Relaxed structures from a DFT study of C on As's site at the As core of the 30° Shockley partial in GaAs (F-43m)

They can include metastable forms and reference structures, such as a clean host or a free molecule. Learned potentials proposed many of the starting structures, and made any amorphous part.

The defect in the dipole's cell (As287CGa288), relaxed in r2SCAN:
576
Lattice="21.4436 -19.6645 0.9696 20.3312 19.6645 -0.8532 0 0 16.0337" pbc="T T T"
As 12.496 9.41 -0.361
Ga 28.703 10.292 -0.314
As 17.193 6.131 -0.185
As 24.152 6.131 -0.154
Ga 19.514 6.942 -0.153
Ga 26.457 6.954 -0.207
As 19.492 9.396 -0.167
As 26.426 9.406 -0.212
Ga 14.83 10.216 -0.235
Ga 21.811 10.213 -0.163
As 14.858 12.678 -0.207
Ga 24.122 13.489 -0.175
As 21.911 2.854 -0.072
Ga 17.252 3.678 -0.119
Ga 24.216 3.678 -0.098
As 21.813 12.664 -0.127
Ga 17.191 13.486 -0.135
As 24.244 15.932 -0.125
Ga 15.194 0.407 0.049
Ga 22.021 0.4 0.045
As 17.262 15.944 -0.047
Ga 19.598 16.772 -0.024
As 12.948 -0.462 0.132
Ga 26.86 -2.856 0.237
Ga 12.911 -2.923 0.257
As 29.295 -6.936 0.402
As 10.671 -3.896 0.42
As 31.645 -3.584 0.395
Ga 6.3 -3.073 0.364
As 8.354 -6.93 0.54
Ga 10.708 -6.297 0.478
Ga 31.625 -6.067 0.495
As 6.166 -0.537 0.805
Ga 34.003 -2.806 0.86
Ga 3.952 0.392 0.949
As 41.23 -0.427 1.097
Ga 38.942 0.41 1.162
As 4.242 2.85 1.2
As 34.164 -0.363 1.284
Ga 6.588 3.687 1.271
As 6.639 6.145 1.373
Ga 34.49 3.752 1.504
As 34.526 6.193 1.537
Ga 8.984 6.929 1.557
Ga 11.33 10.255 1.617
As 11.423 2.806 1.683
As 32.189 3.001 1.675
As 13.688 6.13 1.72
Ga 29.899 7.029 1.664
As 29.873 9.473 1.672
As 9.578 -0.649 1.757
Ga 13.737 3.671 1.798
Ga 27.679 3.688 1.85
As 27.62 6.145 1.788
Ga 16.016 6.945 1.804
As 16.004 9.404 1.783
As 22.963 9.393 1.84
Ga 18.33 10.215 1.834
Ga 25.271 10.217 1.802
As 25.271 12.663 1.822
As 18.427 2.854 1.909
As 25.381 2.86 1.91
Ga 20.74 3.67 1.92
As 20.677 6.124 1.86
Ga 22.99 6.941 1.852
As 18.348 12.673 1.871
Ga 20.672 13.49 1.885
Ga 23.101 16.767 1.911
As 23.216 -0.419 2.048
As 30.044 -0.405 1.955
Ga 25.518 0.406 2.009
As 20.761 15.946 1.956
As 16.262 -0.418 2.109
Ga 11.748 0.387 2.067
Ga 18.563 0.404 2.067
As 18.735 -16.79 2.208
Ga 21.05 -15.964 2.172
As 21.036 -3.686 2.189
Ga 16.371 -2.873 2.205
Ga 23.35 -2.871 2.192
As 21.111 -13.507 2.253
Ga 16.499 -12.668 2.313
Ga 23.434 -12.694 2.261
As 16.501 -10.219 2.337
As 23.453 -10.234 2.29
Ga 18.811 -9.407 2.292
Ga 25.777 -9.417 2.334
As 18.786 -6.953 2.274
As 25.768 -6.958 2.307
Ga 14.143 -6.155 2.349
Ga 21.099 -6.141 2.257
As 14.07 -3.703 2.282
As 28.052 -3.677 2.285
Ga 30.374 -2.819 2.322
Ga 28.094 -6.135 2.379
Ga 9.547 -3.041 2.405
Ga 32.17 0.661 2.38
As 30.451 -10.258 2.484
Ga 11.868 -9.434 2.466
As 11.853 -6.996 2.494
As 32.795 -6.932 2.536
Ga 7.252 -6.186 2.604
As 7.231 -3.75 2.566
Ga 7.481 0.37 2.703
Ga 35.138 -6.149 2.756
As 35.197 -3.69 2.844
Ga 37.555 -2.892 2.934
As 2.853 -0.433 2.963
Ga 0.568 0.41 3.029
As 37.793 -0.437 3.148
Ga 35.509 0.369 3.25
As 7.792 2.798 3.251
As 35.618 2.859 3.461
Ga 10.159 3.576 3.606
As 10.162 6.066 3.594
Ga 33.376 6.994 3.562
As 12.495 9.405 3.649
Ga 31.08 3.862 3.686
As 31.042 6.278 3.674
Ga 12.49 6.928 3.699
Ga 28.734 10.236 3.717
As 14.922 2.852 3.846
As 28.84 2.867 3.842
As 17.187 6.125 3.825
Ga 26.462 6.955 3.799
As 19.49 9.394 3.842
As 26.43 9.405 3.795
Ga 14.828 10.22 3.775
Ga 21.809 10.211 3.847
As 14.851 12.685 3.804
Ga 24.141 13.481 3.845
As 21.913 2.853 3.934
Ga 17.247 3.669 3.894
Ga 24.216 3.673 3.909
As 24.157 6.127 3.853
Ga 19.509 6.938 3.857
As 21.823 12.667 3.88
Ga 17.186 13.488 3.877
As 24.193 15.939 3.919
Ga 22.054 0.401 4.042
Ga 28.913 0.385 3.979
As 17.259 15.946 3.966
Ga 19.597 16.77 3.976
As 19.758 -0.419 4.062
As 26.626 -0.419 4.057
Ga 15.043 0.405 4.086
As 22.195 -16.791 4.17
Ga 17.581 -15.964 4.228
Ga 24.529 -15.971 4.173
As 17.556 -3.69 4.208
As 24.527 -3.692 4.221
Ga 19.861 -2.872 4.18
As 12.721 -0.439 4.194
As 17.641 -13.505 4.301
As 24.591 -13.51 4.267
Ga 19.953 -12.686 4.264
Ga 26.92 -12.687 4.334
As 19.966 -10.228 4.294
Ga 22.284 -9.415 4.29
As 15.321 -6.961 4.338
As 22.264 -6.958 4.272
Ga 17.624 -6.143 4.279
Ga 24.586 -6.147 4.296
Ga 12.924 -2.89 4.296
Ga 26.847 -2.865 4.254
As 13.044 -10.238 4.437
As 26.952 -10.224 4.353
Ga 15.344 -9.409 4.351
As 29.3 -6.932 4.409
As 31.663 -3.581 4.401
Ga 29.287 -9.407 4.461
Ga 10.667 -6.144 4.49
Ga 31.631 -6.065 4.502
As 10.626 -3.669 4.502
As 8.378 -6.984 4.605
Ga 6.178 -2.91 4.666
As 6.425 -0.447 4.805
Ga 34.046 -2.842 4.855
Ga 4.103 0.404 4.931
Ga 32.253 0.66 4.865
As 41.167 -0.428 5.124
Ga 38.877 0.411 5.202
As 4.254 2.863 5.201
As 34.378 -0.427 5.279
Ga 6.603 3.663 5.253
As 6.65 6.129 5.364
Ga 34.51 3.757 5.484
As 34.532 6.197 5.548
As 32.223 2.989 5.639
Ga 8.988 6.927 5.558
Ga 11.33 10.256 5.625
As 11.38 2.781 5.713
As 13.675 6.112 5.734
Ga 29.9 7.016 5.712
As 29.884 9.45 5.716
Ga 13.716 3.647 5.815
Ga 27.669 3.689 5.829
As 27.614 6.144 5.799
Ga 16.006 6.935 5.813
As 15.998 9.395 5.789
As 22.96 9.389 5.849
Ga 18.325 10.208 5.843
Ga 25.271 10.202 5.813
As 25.258 12.649 5.848
As 30.242 -0.347 5.95
As 18.433 2.856 5.916
As 25.373 2.857 5.92
Ga 20.745 3.67 5.927
As 20.679 6.123 5.868
Ga 22.992 6.937 5.857
As 18.348 12.666 5.876
Ga 20.672 13.484 5.893
Ga 23.054 16.776 5.946
Ga 18.585 0.405 6.041
Ga 25.479 0.403 6.048
As 20.735 15.941 5.971
As 16.294 -0.423 6.06
As 23.187 -0.423 6.075
As 18.723 -16.789 6.219
Ga 21.041 -15.961 6.182
As 21.026 -3.688 6.204
Ga 16.399 -2.877 6.21
Ga 23.341 -2.874 6.204
As 21.106 -13.504 6.262
Ga 16.503 -12.664 6.32
Ga 23.429 -12.685 6.269
As 16.5 -10.214 6.35
As 23.454 -10.227 6.298
Ga 18.81 -9.405 6.303
Ga 25.78 -9.409 6.345
As 18.782 -6.952 6.289
As 25.776 -6.949 6.316
Ga 14.156 -6.162 6.347
Ga 21.095 -6.142 6.27
As 14.108 -3.71 6.284
As 28.075 -3.657 6.289
Ga 30.403 -2.781 6.319
Ga 11.617 0.378 6.272
Ga 11.873 -9.442 6.444
As 11.862 -7.005 6.439
Ga 28.105 -6.121 6.385
As 30.453 -10.26 6.49
As 32.793 -6.931 6.546
Ga 7.229 -6.203 6.636
Ga 9.514 -3.018 6.627
As 7.213 -3.764 6.707
Ga 35.134 -6.146 6.775
As 35.19 -3.685 6.878
As 2.884 -0.421 6.913
Ga 7.351 0.422 6.948
Ga 37.549 -2.88 6.954
Ga 0.595 0.415 6.992
As 37.715 -0.419 7.203
As 9.514 -0.625 7.261
Ga 35.417 0.443 7.338
As 7.758 2.845 7.287
As 35.602 2.902 7.481
Ga 10.145 3.597 7.633
As 10.154 6.08 7.605
Ga 33.369 7.002 7.572
Ga 31.083 3.745 7.68
As 31.062 6.199 7.688
Ga 12.486 6.932 7.708
As 12.495 9.407 7.657
Ga 28.72 10.239 7.735
As 28.812 2.891 7.842
As 17.192 6.132 7.833
Ga 26.455 6.945 7.813
As 26.424 9.395 7.81
Ga 14.83 10.215 7.783
As 14.86 12.678 7.81
Ga 28.999 0.446 7.914
As 14.941 2.85 7.853
As 21.909 2.851 7.946
Ga 17.254 3.679 7.899
Ga 24.215 3.673 7.92
As 24.149 6.125 7.865
Ga 19.513 6.941 7.865
As 19.489 9.395 7.852
Ga 21.806 10.208 7.859
As 21.811 12.662 7.894
Ga 17.194 13.487 7.883
Ga 24.125 13.473 7.873
As 24.15 15.927 7.943
As 26.698 -0.406 8.034
As 17.275 15.944 7.973
Ga 19.616 16.772 8.005
As 19.717 -0.417 8.082
Ga 15.204 0.409 8.071
Ga 22.02 0.398 8.063
As 22.199 -16.788 8.171
Ga 17.583 -15.96 8.244
Ga 24.529 -15.962 8.18
As 17.544 -3.685 8.234
As 24.536 -3.683 8.225
Ga 19.852 -2.87 8.198
As 12.961 -0.461 8.16
As 17.641 -13.502 8.312
As 24.593 -13.506 8.269
Ga 19.953 -12.685 8.275
Ga 26.929 -12.705 8.335
As 19.97 -10.228 8.302
Ga 22.287 -9.414 8.3
As 22.271 -6.956 8.279
Ga 17.613 -6.14 8.292
Ga 24.591 -6.14 8.303
Ga 12.974 -2.924 8.308
Ga 26.858 -2.856 8.253
As 26.954 -10.237 8.359
Ga 15.332 -9.408 8.364
As 15.306 -6.956 8.357
As 29.296 -6.937 8.418
As 31.647 -3.584 8.411
As 13.022 -10.215 8.454
Ga 29.286 -9.413 8.468
Ga 10.726 -6.307 8.489
Ga 31.625 -6.067 8.512
As 10.746 -3.901 8.497
As 8.386 -6.996 8.619
Ga 6.114 -2.911 8.781
Ga 34.006 -2.807 8.874
As 6.15 -0.435 8.887
Ga 3.914 0.432 8.988
As 41.238 -0.426 9.119
Ga 38.946 0.408 9.18
As 4.225 2.877 9.22
As 34.166 -0.364 9.299
Ga 6.589 3.67 9.29
As 6.64 6.133 9.389
Ga 34.491 3.751 9.522
As 34.526 6.192 9.556
Ga 8.983 6.925 9.575
Ga 11.328 10.253 9.635
As 11.419 2.803 9.703
As 32.19 3.001 9.693
As 13.686 6.128 9.738
Ga 29.9 7.029 9.701
As 29.875 9.473 9.734
As 9.578 -0.65 9.79
Ga 13.734 3.669 9.816
As 27.62 6.146 9.811
Ga 16.014 6.944 9.822
As 16.002 9.402 9.801
Ga 25.272 10.219 9.823
As 18.427 2.855 9.928
As 25.381 2.861 9.929
Ga 20.74 3.671 9.938
Ga 27.679 3.689 9.869
As 20.678 6.125 9.878
Ga 22.991 6.942 9.87
As 22.963 9.394 9.859
Ga 18.329 10.214 9.855
As 18.347 12.672 9.89
As 25.273 12.665 9.861
Ga 20.671 13.488 9.912
As 30.043 -0.405 9.971
Ga 25.518 0.407 10.027
As 20.757 15.944 10.005
Ga 23.096 16.766 10.005
As 16.267 -0.418 10.133
As 23.216 -0.418 10.066
Ga 11.75 0.386 10.094
Ga 18.566 0.405 10.087
As 18.736 -16.791 10.225
Ga 21.05 -15.963 10.191
As 21.038 -3.687 10.208
Ga 16.381 -2.872 10.242
Ga 23.351 -2.871 10.209
As 21.111 -13.507 10.27
Ga 16.499 -12.668 10.33
Ga 23.433 -12.692 10.281
As 23.453 -10.233 10.308
Ga 18.811 -9.407 10.309
Ga 25.777 -9.417 10.349
As 18.787 -6.954 10.293
As 25.768 -6.958 10.323
Ga 21.099 -6.141 10.275
As 14.082 -3.701 10.343
As 28.052 -3.677 10.3
Ga 30.375 -2.819 10.337
As 16.502 -10.219 10.354
Ga 14.143 -6.154 10.373
Ga 28.094 -6.135 10.395
Ga 9.544 -3.047 10.446
Ga 32.17 0.66 10.395
As 30.45 -10.261 10.501
Ga 11.867 -9.427 10.49
As 11.85 -6.988 10.524
As 32.794 -6.934 10.552
Ga 7.251 -6.175 10.651
Ga 35.137 -6.15 10.772
As 7.236 -3.741 10.775
Ga 7.494 0.365 10.803
As 35.197 -3.691 10.859
Ga 37.555 -2.893 10.949
As 2.853 -0.431 11.002
Ga 0.568 0.411 11.058
As 37.794 -0.437 11.164
Ga 35.51 0.368 11.265
As 7.79 2.798 11.285
As 35.62 2.857 11.478
Ga 10.159 3.57 11.633
As 10.16 6.062 11.612
Ga 33.377 6.997 11.58
Ga 31.083 3.858 11.707
As 31.047 6.273 11.7
Ga 12.487 6.925 11.717
As 12.493 9.402 11.666
As 17.187 6.124 11.843
Ga 26.465 6.968 11.82
As 26.435 9.421 11.817
Ga 14.825 10.218 11.793
Ga 28.72 10.303 11.763
As 14.848 12.682 11.821
As 14.918 2.849 11.864
As 28.841 2.866 11.86
Ga 17.244 3.668 11.912
Ga 24.219 3.68 11.927
As 24.161 6.135 11.872
Ga 19.51 6.94 11.876
As 19.493 9.395 11.861
Ga 21.812 10.215 11.869
As 21.826 12.669 11.902
Ga 17.181 13.486 11.895
Ga 24.14 13.498 11.893
Ga 28.914 0.385 11.996
As 21.916 2.857 11.951
As 17.245 15.943 11.988
As 24.269 15.946 11.981
Ga 19.578 16.767 12.007
As 19.762 -0.417 12.081
As 26.627 -0.419 12.074
Ga 15.039 0.402 12.106
Ga 22.057 0.405 12.06
As 22.194 -16.789 12.19
Ga 17.583 -15.965 12.246
Ga 24.527 -15.968 12.207
As 17.566 -3.691 12.236
As 24.529 -3.691 12.237
Ga 19.869 -2.871 12.202
As 12.715 -0.444 12.216
As 17.642 -13.505 12.318
As 24.591 -13.509 12.289
Ga 19.954 -12.687 12.282
Ga 26.921 -12.688 12.349
As 19.967 -10.229 12.311
Ga 22.285 -9.416 12.309
As 22.266 -6.959 12.289
Ga 17.624 -6.144 12.298
Ga 24.587 -6.147 12.313
Ga 12.869 -2.896 12.341
Ga 26.848 -2.865 12.27
As 26.952 -10.225 12.368
Ga 15.345 -9.409 12.369
As 15.321 -6.961 12.36
As 29.299 -6.932 12.425
As 31.662 -3.581 12.416
As 13.045 -10.234 12.458
Ga 29.287 -9.407 12.477
Ga 10.641 -6.112 12.505
Ga 31.631 -6.066 12.517
As 10.55 -3.642 12.586
As 8.345 -6.907 12.688
Ga 34.044 -2.844 12.869
As 6.455 -0.513 12.893
Ga 32.255 0.655 12.88
Ga 4.135 0.37 12.969
Ga 6.343 -3.039 13.062
As 41.159 -0.43 13.146
Ga 38.873 0.412 13.221
As 4.265 2.843 13.219
As 34.38 -0.429 13.295
Ga 6.602 3.673 13.278
As 6.649 6.137 13.382
Ga 34.511 3.756 13.5
As 34.535 6.196 13.564
Ga 8.988 6.929 13.574
Ga 11.329 10.256 13.642
As 11.367 2.755 13.735
As 32.227 2.982 13.656
Ga 29.898 7.026 13.728
As 29.883 9.463 13.731
Ga 13.703 3.632 13.833
Ga 27.67 3.692 13.846
As 13.669 6.102 13.751
As 27.615 6.148 13.816
Ga 16.001 6.928 13.83
As 15.995 9.39 13.806
Ga 25.304 10.267 13.83
As 18.437 2.86 13.933
As 25.374 2.86 13.937
Ga 20.75 3.68 13.944
As 20.69 6.136 13.884
Ga 23.004 6.963 13.874
As 22.989 9.421 13.865
Ga 18.323 10.204 13.86
As 18.343 12.661 13.893
As 25.331 12.726 13.867
Ga 20.665 13.481 13.91
As 30.243 -0.348 13.966
As 20.727 15.936 13.99
Ga 23.052 16.746 13.963
As 16.295 -0.421 14.076
As 23.19 -0.421 14.092
Ga 18.586 0.409 14.058
Ga 25.481 0.405 14.065
As 18.722 -16.789 14.238
Ga 21.041 -15.961 14.203
As 21.034 -3.688 14.222
Ga 16.39 -2.875 14.226
Ga 23.347 -2.873 14.221
As 21.107 -13.505 14.28
Ga 16.505 -12.665 14.336
Ga 23.43 -12.687 14.292
As 23.454 -10.228 14.317
Ga 18.812 -9.406 14.32
As 18.785 -6.953 14.306
As 25.776 -6.949 14.332
Ga 21.097 -6.142 14.287
As 14.098 -3.711 14.3
As 28.076 -3.658 14.306
Ga 30.403 -2.782 14.336
Ga 11.571 0.334 14.287
As 16.503 -10.216 14.366
Ga 25.78 -9.41 14.361
Ga 14.143 -6.163 14.364
Ga 28.106 -6.121 14.402
As 30.452 -10.258 14.507
Ga 11.871 -9.426 14.46
As 11.847 -6.991 14.453
As 32.791 -6.931 14.563
Ga 7.224 -5.798 14.671
C 7.238 -3.769 14.713
Ga 9.151 -3.136 14.687
Ga 35.132 -6.147 14.792
As 35.181 -3.686 14.895
As 2.874 -0.442 14.929
Ga 37.535 -2.88 14.971
Ga 0.595 0.413 15.008
Ga 7.362 0.467 14.98
As 37.71 -0.419 15.22
As 9.466 -0.697 15.265
As 7.766 2.876 15.31
Ga 35.413 0.444 15.355
As 35.602 2.902 15.498
Ga 10.15 3.608 15.648
As 10.158 6.087 15.622
Ga 33.37 7.002 15.585
Ga 31.084 3.741 15.693
As 31.065 6.194 15.695
Ga 12.489 6.935 15.724
Ga 29 0.445 15.931
As 14.939 2.847 15.868
As 28.813 2.89 15.857
As 19.718 -0.416 16.098
As 26.699 -0.407 16.051
As 22.203 -16.791 16.188
Ga 24.541 -15.98 16.198
As 17.547 -3.686 16.243
As 24.539 -3.684 16.243
Ga 19.855 -2.869 16.211
Ga 17.582 -15.959 16.261
As 17.641 -13.502 16.329
As 24.595 -13.518 16.288
Ga 19.953 -12.685 16.293
As 19.97 -10.228 16.32
Ga 22.288 -9.413 16.318
As 22.272 -6.956 16.297
Ga 17.611 -6.14 16.306
Ga 24.592 -6.141 16.32
Ga 26.926 -12.7 16.352
As 26.953 -10.233 16.375
Ga 15.334 -9.409 16.379
As 15.305 -6.958 16.369
As 13.024 -10.215 16.463
Ga 29.286 -9.412 16.485
